Relaxed structures: Pna21 MgGeN2(010) on Pna21 ZnSiN2(010)

1 cell of MgGeN2(010) on 1 of ZnSiN2(010), with [001] along [001]; the film is strained by −2.8% and −4.8% in the plane and +3.7% along its normal. The learned potential PET-MAD placed the film on the substrate, for up to three pairs of terminations. DFT then relaxed up to 6 Å on each side of the interface, with the rest of the substrate held and the rest of the film rigid, and the same atoms of each slab alone.

The interface (12 Ge, 12 Mg, 48 N, 12 Si and 12 Zn atoms), relaxed in r2SCAN+rVV10:
96
Lattice="5.0186 0 0 0 5.2289 0 0 0 51.2" pbc="T T F"
N 3.021 2.119 6.63
Zn 4.898 2.077 6.923
N 0.799 0.33 7.029
Si 2.425 0.675 7.136
N 3.295 4.924 8.221
Zn 2.499 3.094 8.312
Si 0.018 4.845 8.384
N 0.479 3.181 8.559
N 0.472 0.561 9.8
Zn 2.509 0.447 10.001
Si 5.011 2.239 9.957
N 3.272 2.33 10.104
N 0.766 2.91 11.355
Si 2.505 2.994 11.509
Zn 0 4.793 11.517
N 2.985 4.665 11.68
N 2.985 2.051 12.906
Si 2.506 0.38 13.073
Zn 0 2.178 13.077
N 0.771 0.291 13.237
N 3.28 4.938 14.471
Zn 2.51 3.051 14.631
Si 5.015 4.849 14.635
N 0.476 3.178 14.803
N 0.476 0.563 16.028
Zn 2.51 0.436 16.199
Si 5.015 2.235 16.195
N 3.28 2.323 16.359
N 0.771 2.906 17.593
Si 2.506 2.994 17.757
Zn 0 4.792 17.753
N 2.985 4.665 17.925
N 2.987 2.053 19.151
Si 2.506 0.381 19.314
Zn 5.018 2.178 19.314
N 0.77 0.294 19.476
N 3.28 4.936 20.711
Zn 2.51 3.051 20.873
Si 5.016 4.849 20.871
N 0.476 3.177 21.032
N 0.481 0.565 22.265
Zn 2.509 0.445 22.424
Si 0.001 2.239 22.43
N 3.283 2.319 22.603
N 0.775 2.912 23.82
Si 2.504 3.002 23.993
Zn 0 4.794 23.978
N 3.006 4.664 24.121
N 2.972 2.174 25.454
Ge 2.492 0.396 25.617
Mg 0.033 2.236 25.612
N 0.654 0.294 25.75
N 3.161 4.973 27.198
Mg 2.546 3.016 27.309
Ge 4.997 4.856 27.327
N 0.473 3.084 27.456
N 0.479 0.473 28.895
Mg 2.546 0.404 29.042
Ge 4.999 2.245 29.029
N 3.16 2.355 29.166
N 0.652 2.9 30.611
Ge 2.489 3.007 30.748
Mg 0.037 4.856 30.735
N 2.989 4.774 30.879
N 2.99 2.16 32.319
Ge 2.49 0.392 32.45
Mg 0.037 2.241 32.463
N 0.65 0.292 32.585
N 3.16 4.973 34.035
Mg 2.544 3.024 34.155
Ge 5 4.872 34.168
N 0.482 3.105 34.301
N 0.481 0.49 35.738
Mg 2.544 0.409 35.883
Ge 5 2.258 35.87
N 3.16 2.359 36.002
N 0.649 2.906 37.454
Ge 2.489 3.007 37.587
Mg 0.037 4.856 37.574
N 2.989 4.774 37.718
N 2.99 2.16 39.158
Ge 2.49 0.392 39.289
Mg 0.037 2.241 39.302
N 0.65 0.292 39.424
N 3.159 4.976 40.874
Mg 2.548 3.028 40.961
Ge 4.996 4.868 41.005
N 0.483 3.096 41.135
N 0.465 0.471 42.585
Mg 2.537 0.438 42.743
Ge 0.002 2.244 42.705
N 3.182 2.336 42.808
Ge 2.401 3.253 44.151
N 0.651 2.909 44.294
Mg 4.993 4.853 44.445
N 2.969 4.837 44.6

The strained slab of Pna21 MgGeN2(010) alone (12 Ge, 12 Mg and 24 N atoms), relaxed in r2SCAN+rVV10:
48
Lattice="5.0186 0 0 0 5.2289 0 0 0 33.6" pbc="T T F"
N 2.97 2.23 7.203
Mg 4.999 2.24 7.355
N 0.65 0.299 7.518
Ge 2.404 0.639 7.642
N 3.176 4.954 9.004
Mg 2.538 3.048 9.062
Ge 5.017 4.858 9.1
N 0.468 3.083 9.22
N 0.482 0.475 10.682
Mg 2.548 0.413 10.849
Ge 4.997 2.249 10.802
N 3.158 2.363 10.94
N 0.651 2.9 12.389
Ge 2.49 3.006 12.53
Mg 0.037 4.856 12.517
N 2.99 4.773 12.661
N 2.99 2.159 14.1
Ge 2.491 0.392 14.232
Mg 0.038 2.24 14.245
N 0.651 0.291 14.366
N 3.161 4.972 15.816
Mg 2.545 3.023 15.936
Ge 5.001 4.871 15.949
N 0.482 3.105 16.082
N 0.482 0.49 17.519
Mg 2.545 0.409 17.664
Ge 5.001 2.257 17.651
N 3.16 2.358 17.783
N 0.65 2.906 19.236
Ge 2.49 3.006 19.369
Mg 0.037 4.856 19.356
N 2.99 4.773 19.5
N 2.99 2.159 20.939
Ge 2.491 0.392 21.071
Mg 0.038 2.24 21.084
N 0.651 0.291 21.205
Mg 2.549 3.027 22.742
N 3.16 4.975 22.655
Ge 4.996 4.867 22.786
N 0.484 3.096 22.917
N 0.466 0.471 24.366
Mg 2.537 0.437 24.524
Ge 0.002 2.243 24.486
N 3.183 2.335 24.589
Ge 2.402 3.253 25.933
N 0.652 2.909 26.076
Mg 4.994 4.852 26.226
N 2.97 4.836 26.381

The interface (12 Ge, 12 Mg, 48 N, 12 Si and 12 Zn atoms), relaxed in r2SCAN+rVV10:
96
Lattice="5.0186 0 0 0 5.2289 0 0 0 51.2" pbc="T T F"
N 0.751 2.886 6.636
Zn 4.914 4.562 6.948
N 3.003 4.673 7.021
Si 2.286 3.154 7.12
N 3.003 2.047 8.207
Zn 5.012 2.131 8.314
Si 2.498 0.385 8.378
N 0.764 0.284 8.553
N 3.273 4.958 9.801
Zn 2.506 3.071 9.989
Si 5.015 4.846 9.963
N 0.473 3.169 10.11
N 0.478 0.561 11.352
Zn 2.509 0.439 11.528
Si 0 2.233 11.509
N 3.28 2.323 11.676
N 0.771 2.906 12.91
Si 2.506 2.994 13.074
Zn 0 4.792 13.07
N 2.985 4.665 13.241
N 2.985 2.051 14.467
Si 2.506 0.38 14.634
Zn 0 2.178 14.638
N 0.771 0.291 14.798
N 3.28 4.938 16.032
Zn 2.51 3.051 16.192
Si 5.015 4.849 16.196
N 0.476 3.178 16.363
N 0.476 0.563 17.589
Zn 2.51 0.436 17.76
Si 5.015 2.235 17.756
N 3.28 2.323 17.92
N 0.769 2.908 19.155
Si 2.506 2.997 19.314
Zn 0 4.793 19.307
N 2.988 4.668 19.479
N 2.988 2.055 20.707
Si 2.506 0.384 20.869
Zn 0.001 2.182 20.881
N 0.769 0.295 21.028
N 3.279 4.938 22.267
Zn 2.503 3.057 22.418
Si 5.017 4.857 22.429
N 0.479 3.187 22.609
N 0.479 0.57 23.815
Zn 2.503 0.445 23.981
Si 5.009 2.233 23.993
N 3.274 2.303 24.118
N 0.65 2.873 25.458
Ge 2.486 2.997 25.625
Mg 0.031 4.842 25.596
N 2.98 4.768 25.752
N 2.976 2.161 27.198
Ge 2.48 0.39 27.323
Mg 0.032 2.228 27.323
N 0.642 0.273 27.453
N 3.153 4.959 28.9
Mg 2.536 3.01 29.03
Ge 4.991 4.851 29.035
N 0.467 3.078 29.169
N 0.468 0.464 30.609
Ge 4.991 2.239 30.741
Mg 2.538 0.39 30.754
N 3.151 2.339 30.876
N 0.643 2.887 32.326
Mg 0.026 4.836 32.446
Ge 2.482 2.988 32.459
N 2.983 4.754 32.592
N 2.982 2.14 34.029
Ge 2.482 0.373 34.161
Mg 0.027 2.221 34.174
N 0.642 0.272 34.293
N 3.15 4.953 35.745
Mg 2.538 3.003 35.865
Ge 4.99 4.853 35.878
N 0.472 3.086 36.009
N 0.472 0.471 37.449
Mg 2.538 0.39 37.593
Ge 4.991 2.239 37.58
N 3.151 2.339 37.715
N 0.643 2.887 39.165
Ge 2.482 2.988 39.298
Mg 0.026 4.836 39.285
N 2.983 4.754 39.431
N 2.972 2.144 40.871
Ge 2.484 0.37 40.999
Mg 0.023 2.208 40.982
N 0.645 0.259 41.132
N 3.152 4.944 42.585
Mg 2.521 3.003 42.733
Ge 4.986 4.83 42.709
N 0.485 3.069 42.827
Ge 4.782 2.075 44.167
N 0.476 0.424 44.291
Mg 2.494 0.406 44.449
N 3.118 2.345 44.595

The strained slab of Pna21 MgGeN2(010) alone (12 Ge, 12 Mg and 24 N atoms), relaxed in r2SCAN+rVV10:
48
Lattice="5.0186 0 0 0 5.2289 0 0 0 33.6" pbc="T T F"
N 0.606 2.877 7.209
Mg 5.005 4.819 7.357
N 2.987 4.798 7.523
Ge 2.277 3.14 7.626
N 2.992 2.156 8.987
Ge 2.475 0.391 9.101
Mg 0.012 2.221 9.068
N 0.638 0.278 9.225
N 3.149 4.964 10.687
Mg 2.533 3.014 10.832
Ge 4.989 4.85 10.81
N 0.463 3.073 10.942
N 0.468 0.462 12.388
Mg 2.54 0.389 12.536
Ge 4.993 2.238 12.523
N 3.153 2.338 12.658
N 0.645 2.886 14.107
Ge 2.484 2.987 14.241
Mg 0.028 4.835 14.228
N 2.984 4.754 14.374
N 2.984 2.14 15.81
Ge 2.484 0.372 15.943
Mg 0.029 2.221 15.955
N 0.644 0.271 16.075
N 3.152 4.953 17.527
Mg 2.54 3.003 17.647
Ge 4.992 4.852 17.66
N 0.474 3.085 17.791
N 0.474 0.47 19.231
Mg 2.54 0.389 19.375
Ge 4.993 2.238 19.362
N 3.153 2.338 19.497
N 0.645 2.886 20.947
Ge 2.484 2.987 21.08
Mg 0.028 4.835 21.067
N 2.984 4.754 21.213
N 2.974 2.143 22.653
Ge 2.485 0.369 22.781
Mg 0.025 2.207 22.763
N 0.647 0.258 22.913
N 3.154 4.943 24.366
Mg 2.523 3.002 24.515
Ge 4.988 4.83 24.491
N 0.487 3.069 24.608
Ge 4.784 2.074 25.949
N 0.478 0.423 26.072
Mg 2.496 0.405 26.23
N 3.12 2.345 26.377

The interface (12 Ge, 12 Mg, 48 N, 12 Si and 12 Zn atoms), relaxed in r2SCAN+rVV10:
96
Lattice="5.0186 0 0 0 5.2289 0 0 0 51.2" pbc="T T F"
N 3.021 2.119 6.644
Zn 4.898 2.077 6.937
N 0.799 0.33 7.043
Si 2.425 0.675 7.151
N 3.295 4.924 8.235
Zn 2.499 3.094 8.326
Si 0.018 4.845 8.399
N 0.479 3.181 8.573
N 0.472 0.561 9.815
Zn 2.509 0.447 10.015
Si 5.011 2.239 9.971
N 3.272 2.33 10.118
N 0.766 2.91 11.369
Si 2.505 2.994 11.523
Zn 0 4.793 11.531
N 2.985 4.665 11.694
N 2.985 2.051 12.92
Si 2.506 0.38 13.087
Zn 0 2.178 13.091
N 0.771 0.291 13.251
N 3.28 4.938 14.485
Zn 2.51 3.051 14.645
Si 5.015 4.849 14.649
N 0.476 3.178 14.817
N 0.476 0.563 16.042
Zn 2.51 0.436 16.213
Si 5.015 2.235 16.209
N 3.28 2.323 16.373
N 0.771 2.906 17.608
Si 2.506 2.994 17.771
Zn 0 4.792 17.767
N 2.985 4.665 17.939
N 2.99 2.054 19.167
Si 2.509 0.38 19.324
Zn 0.006 2.18 19.345
N 0.772 0.292 19.494
N 3.286 4.924 20.701
Zn 2.517 3.053 20.892
Si 5.01 4.855 20.893
N 0.488 3.189 21.107
N 0.471 0.574 22.278
Zn 2.489 0.433 22.412
Si 4.987 2.22 22.457
N 3.262 2.286 22.608
N 0.75 2.852 23.957
Si 2.561 3.061 23.996
N 2.986 4.672 23.993
Zn 4.963 4.834 23.987
N 3.135 2.33 25.463
Mg 2.511 0.406 25.635
Ge 4.968 2.231 25.588
N 0.469 0.482 25.751
N 0.468 3.092 27.139
Mg 2.537 3.017 27.306
Ge 4.978 4.86 27.309
N 3.149 4.958 27.469
N 0.639 0.282 28.889
Ge 2.478 0.392 29.034
Mg 0.026 2.239 29.003
N 2.97 2.168 29.156
N 2.971 4.781 30.606
Ge 2.476 3.006 30.73
Mg 0.022 4.854 30.743
N 0.636 2.905 30.864
N 3.146 2.357 32.314
Mg 2.53 0.408 32.435
Ge 4.986 2.256 32.448
N 0.467 0.49 32.581
N 0.467 3.104 34.017
Ge 4.986 4.871 34.15
Mg 2.53 3.023 34.162
N 3.145 4.972 34.282
N 0.635 0.291 35.734
Ge 2.475 0.391 35.867
Mg 0.022 2.241 35.854
N 2.975 2.158 35.998
N 2.975 4.773 37.438
Ge 2.476 3.006 37.569
Mg 0.022 4.854 37.582
N 0.636 2.905 37.703
N 3.146 2.357 39.154
Mg 2.53 0.408 39.274
Ge 4.986 2.256 39.287
N 0.467 0.49 39.42
N 0.456 3.1 40.859
Mg 2.526 3.037 40.97
Ge 4.987 4.874 40.988
N 3.148 4.986 41.12
N 0.637 0.3 42.573
Ge 2.47 0.414 42.698
Mg 0.006 2.241 42.722
N 2.988 2.175 42.815
Ge 2.267 3.169 44.156
N 2.979 4.82 44.279
Mg 4.998 4.838 44.437
N 0.603 2.899 44.584
